Relaxed structures: Im-3m Fe(100) on Pnma SrSnO3(010)

4 cells of Fe(100) on 1 of SrSnO3(010), with [010] along [001]; the film is strained by +0.2% and +0.1% in the plane and −0.2% along its normal. The learned potential PET-MAD placed the film on the substrate, for up to three pairs of terminations. DFT then relaxed up to 6 Å on each side of the interface, with the rest of the substrate held and the rest of the film rigid, and the same atoms of each slab alone.

The interface (Fe36O30Sn10Sr10), relaxed in r2SCAN+rVV10:
86
Lattice="5.7181 0 0 0 5.7189 0 0 0 44.8" pbc="T T F"
O 0.296 0.087 6.653
O 2.564 2.946 6.654
Sr 0.093 2.667 6.829
Sr 2.773 5.524 6.829
O 4.541 4.031 8.45
O 4.036 1.17 8.453
Sn 2.87 2.846 8.667
Sn 5.71 5.705 8.666
O 1.186 1.665 8.946
O 1.673 4.523 8.944
Sr 2.837 0.162 10.724
O 3.232 2.777 10.696
Sr 0.023 3.024 10.723
O 5.347 5.635 10.695
O 1.242 1.615 12.435
O 1.617 4.475 12.435
Sn 0 0 12.717
Sn 2.859 2.859 12.717
O 4.101 1.244 12.999
O 4.476 4.103 12.999
O 0.38 0.071 14.738
Sr 5.689 2.712 14.738
O 2.479 2.93 14.738
Sr 2.888 5.571 14.738
O 4.101 1.244 16.476
O 4.476 4.103 16.476
Sn 0 0 16.758
Sn 2.859 2.859 16.758
O 1.242 1.615 17.04
O 1.617 4.475 17.04
Sr 2.83 0.148 18.778
O 3.24 2.789 18.778
Sr 0.029 3.007 18.778
O 5.338 5.648 18.778
O 1.241 1.616 20.517
O 1.619 4.475 20.517
Sn 2.863 2.858 20.789
Sn 5.714 5.718 20.789
O 4.101 1.241 21.07
O 4.477 4.101 21.07
O 0.36 0.055 22.805
Sr 5.708 2.72 22.803
O 2.499 2.915 22.805
Sr 2.87 5.579 22.803
O 4.147 1.281 24.512
O 4.431 4.14 24.512
Sn 2.874 2.84 24.822
Sn 5.703 5.699 24.822
O 1.22 1.632 24.96
O 1.639 4.491 24.96
Fe 4.266 1.409 26.798
Fe 4.312 4.269 26.798
Fe 1.392 1.498 26.911
Fe 1.468 4.358 26.911
Fe 5.677 0.027 28.208
Fe 2.901 2.886 28.208
Fe 2.866 0.033 28.273
Fe 5.712 2.892 28.273
Fe 1.426 1.464 29.671
Fe 4.289 1.457 29.684
Fe 1.434 4.323 29.671
Fe 4.289 4.316 29.684
Fe 0.001 0.03 31.107
Fe 2.857 0.031 31.108
Fe 0.003 2.89 31.108
Fe 2.86 2.89 31.107
Fe 1.43 1.459 32.527
Fe 4.289 1.459 32.527
Fe 1.43 4.319 32.527
Fe 4.289 4.319 32.527
Fe 0.001 0.03 33.952
Fe 2.86 0.03 33.952
Fe 0.001 2.889 33.952
Fe 2.86 2.889 33.952
Fe 1.43 1.459 35.377
Fe 4.289 1.459 35.377
Fe 1.43 4.319 35.377
Fe 4.289 4.319 35.377
Fe 0.001 0.03 36.802
Fe 2.86 0.03 36.802
Fe 0.001 2.889 36.802
Fe 2.86 2.889 36.802
Fe 1.43 1.459 38.227
Fe 4.289 1.459 38.227
Fe 1.43 4.319 38.227
Fe 4.289 4.319 38.227

The strained slab of Im-3m Fe(100) alone (Fe36), relaxed in r2SCAN+rVV10:
36
Lattice="5.7181 0 0 0 5.7189 0 0 0 25.6" pbc="T T F"
Fe 1.431 1.445 7.141
Fe 4.29 1.445 7.141
Fe 1.431 4.305 7.141
Fe 4.29 4.305 7.141
Fe 0.001 0.016 8.497
Fe 2.86 0.016 8.497
Fe 0.001 2.875 8.497
Fe 2.86 2.875 8.497
Fe 1.431 1.446 9.947
Fe 4.29 1.446 9.947
Fe 1.431 4.305 9.947
Fe 4.29 4.305 9.947
Fe 0.001 0.016 11.375
Fe 2.86 0.016 11.375
Fe 0.001 2.875 11.375
Fe 2.86 2.875 11.375
Fe 1.431 1.446 12.8
Fe 4.29 1.446 12.8
Fe 1.431 4.305 12.8
Fe 4.29 4.305 12.8
Fe 0.001 0.016 14.225
Fe 2.86 0.016 14.225
Fe 0.001 2.875 14.225
Fe 2.86 2.875 14.225
Fe 1.431 1.446 15.65
Fe 4.29 1.446 15.65
Fe 1.431 4.305 15.65
Fe 4.29 4.305 15.65
Fe 0.001 0.016 17.075
Fe 2.86 0.016 17.075
Fe 0.001 2.875 17.075
Fe 2.86 2.875 17.075
Fe 1.431 1.446 18.5
Fe 4.29 1.446 18.5
Fe 1.431 4.305 18.5
Fe 4.29 4.305 18.5
